Relaxed crystal structures

RbLuF4 (Cmcm), relaxed in HSE06:
{"group": "Cmcm", "cell": {"a": 4.314, "b": 13.481, "c": 8.349}, "sites": [["Rb", "4c", 0, 0.2682, 0.25], ["Lu", "4a", 0, 0, 0], ["F", "4b", 0, 0.5, 0], ["F", "4c", 0, 0.0416, 0.25], ["F", "8f", 0, 0.1518, 0.557]]}

RbSbF6 (R-3), relaxed in HSE06:
{"group": "R-3", "cell": {"a": 7.831, "c": 8.007}, "sites": [["Sb", "3a", 0, 0, 0], ["Rb", "3b", 0, 0, 0.5], ["F", "18f", 0.0774, 0.2219, 0.139]]}

RbSbF6 (R-3), relaxed in HSE06:
{"group": "R-3", "cell": {"a": 6.525, "c": 16.392}, "sites": [["Sb", "3a", 0, 0, 0], ["Rb", "3b", 0, 0, 0.5], ["F", "18f", 0.0692, 0.2633, 0.0666]]}

RbBiF6 (R-3), relaxed in HSE06:
{"group": "R-3", "cell": {"a": 6.735, "c": 16.827}, "sites": [["Bi", "3a", 0, 0, 0], ["Rb", "3b", 0, 0, 0.5], ["F", "18f", 0.1031, 0.2756, 0.0683]]}

RbBiF6 (P312), relaxed in HSE06:
{"group": "P312", "cell": {"a": 6.121, "c": 5.836}, "sites": [["Bi", "1a", 0, 0, 0], ["Rb", "1d", "1/3", "2/3", 0.5], ["F", "6l", 0.0063, 0.2674, 0.1992]]}

RbPbF3 (R3c), relaxed in HSE06:
{"group": "R3c", "cell": {"a": 6.831, "c": 15.908}, "sites": [["Pb", "6a", 0, 0, 0.015], ["Rb", "6a", 0, 0, 0.277], ["F", "18b", 0.4355, 0.0503, 0.2556]]}

Cs2RbLuF6 (R-3), relaxed in HSE06:
{"group": "R-3", "cell": {"a": 6.884, "c": 16.422}, "sites": [["Lu", "3a", 0, 0, 0], ["Rb", "3b", 0, 0, 0.5], ["Cs", "6c", 0, 0, 0.2463], ["F", "18f", 0.081, 0.2851, 0.0753]]}

RbPbF3 (R-3), relaxed in HSE06:
{"group": "R-3", "cell": {"a": 6.827, "c": 16.662}, "sites": [["Rb", "6c", 0, 0, 0.3713], ["Pb", "6c", 0, 0, 0.144], ["F", "18f", 0.2526, -0.0027, 0.2321]]}

RbSrF3 (R-3), relaxed in HSE06:
{"group": "R-3", "cell": {"a": 6.554, "c": 17.88}, "sites": [["Rb", "6c", 0, 0, 0.3631], ["Sr", "6c", 0, 0, 0.1527], ["F", "18f", 0.3072, 0.0405, 0.239]]}

RbBaF3 (R3c), relaxed in HSE06:
{"group": "R3c", "cell": {"a": 6.886, "c": 17.467}, "sites": [["Ba", "6a", 0, 0, 0.016], ["Rb", "6a", 0, 0, 0.2939], ["F", "18b", 0.4063, 0.0273, 0.2512]]}
